Relaxed point defects in CdZn4Te4S (Imm2)

Each is one defect in a periodic cell, named by the atoms that it adds and removes. Nearby atoms may have rearranged, and its site needn't be the most stable one. Unless it was free, the lattice is the bulk crystal's, which may come from another functional.

One interstitial O atom (Cd8OS8Te32Zn32), relaxed in r2SCAN with the lattice free:
81
Lattice="-8.5881 -0.0224 -6.0887 -8.5883 0.0205 6.089 0.0027 21.3099 -18.1911" pbc="T T T"
Cd -8.577 21.277 -24.249
Zn -10.719 19.355 -20.873
Zn -6.436 19.355 -20.874
S -15.017 21.296 -19.605
S -2.138 21.297 -19.606
Cd -8.577 21.307 -18.158
Zn -8.579 16.991 -17.818
Te -8.582 14.797 -16.379
Te -17.166 19.125 -16.328
Te -12.897 19.185 -16.318
Te -8.578 19.166 -16.317
Te -4.259 19.188 -16.317
Zn -10.735 14.945 -14.855
Zn -6.43 14.943 -14.856
Zn -10.735 19.359 -14.807
Zn -6.421 19.36 -14.807
Te -10.736 12.759 -13.376
Te -6.432 12.756 -13.38
Te -10.748 17.123 -13.338
Te -6.41 17.122 -13.339
Te -14.976 17.228 -13.197
Te -2.181 17.227 -13.201
Zn -8.584 8.475 -11.892
Zn -8.584 12.333 -11.925
Zn -8.578 17.03 -11.882
Zn -12.876 12.593 -11.839
Zn -4.295 12.594 -11.841
Zn -12.821 17.022 -11.696
Zn -4.336 17.021 -11.698
S -8.585 10.389 -10.614
S -12.862 10.629 -10.564
S -4.308 10.632 -10.563
Te -8.583 6.363 -10.312
O -8.568 13.329 -10.325
Te -12.852 14.816 -10.278
Te -4.313 14.816 -10.278
Te -8.578 15.206 -9.954
Cd -10.674 10.682 -9.156
Cd -6.497 10.688 -9.157
Cd -15.014 10.629 -9.129
Cd -2.157 10.632 -9.127
Zn -10.738 6.324 -8.78
Zn -6.428 6.324 -8.78
Zn -10.838 15.099 -8.592
Zn -6.322 15.102 -8.587
Te -10.736 4.15 -7.277
Te -6.428 4.151 -7.277
Te -15.014 8.459 -7.315
Te -10.733 8.519 -7.297
Te -6.436 8.521 -7.299
Te -2.154 8.461 -7.315
Te -10.726 12.819 -7.273
Te -6.443 12.82 -7.273
Zn -8.582 4.308 -5.753
Zn -12.881 8.686 -5.767
Zn -8.584 8.685 -5.768
Zn -4.288 8.686 -5.767
Zn -12.887 4.306 -5.749
Zn -4.277 4.307 -5.749
Zn -8.584 12.632 -5.737
S -8.586 10.654 -4.474
Te -12.888 6.473 -4.255
Te -8.583 6.472 -4.253
Te -4.279 6.474 -4.255
Te -12.88 2.136 -4.233
Te -8.581 2.127 -4.244
Te -4.282 2.136 -4.233
Zn -15.019 1.96 -2.693
Zn -10.727 1.967 -2.711
Zn -6.435 1.967 -2.712
Zn -2.143 1.962 -2.693
Zn -10.74 6.317 -2.73
Zn -6.427 6.317 -2.73
S -10.718 0.01 -1.415
S -6.441 0.01 -1.416
Te -10.725 4.164 -1.203
Te -6.438 4.164 -1.202
Cd -12.87 0.011 0.022
Cd -4.29 0.013 0.021
Zn -8.582 4.277 0.34
Te -8.581 2.129 1.87
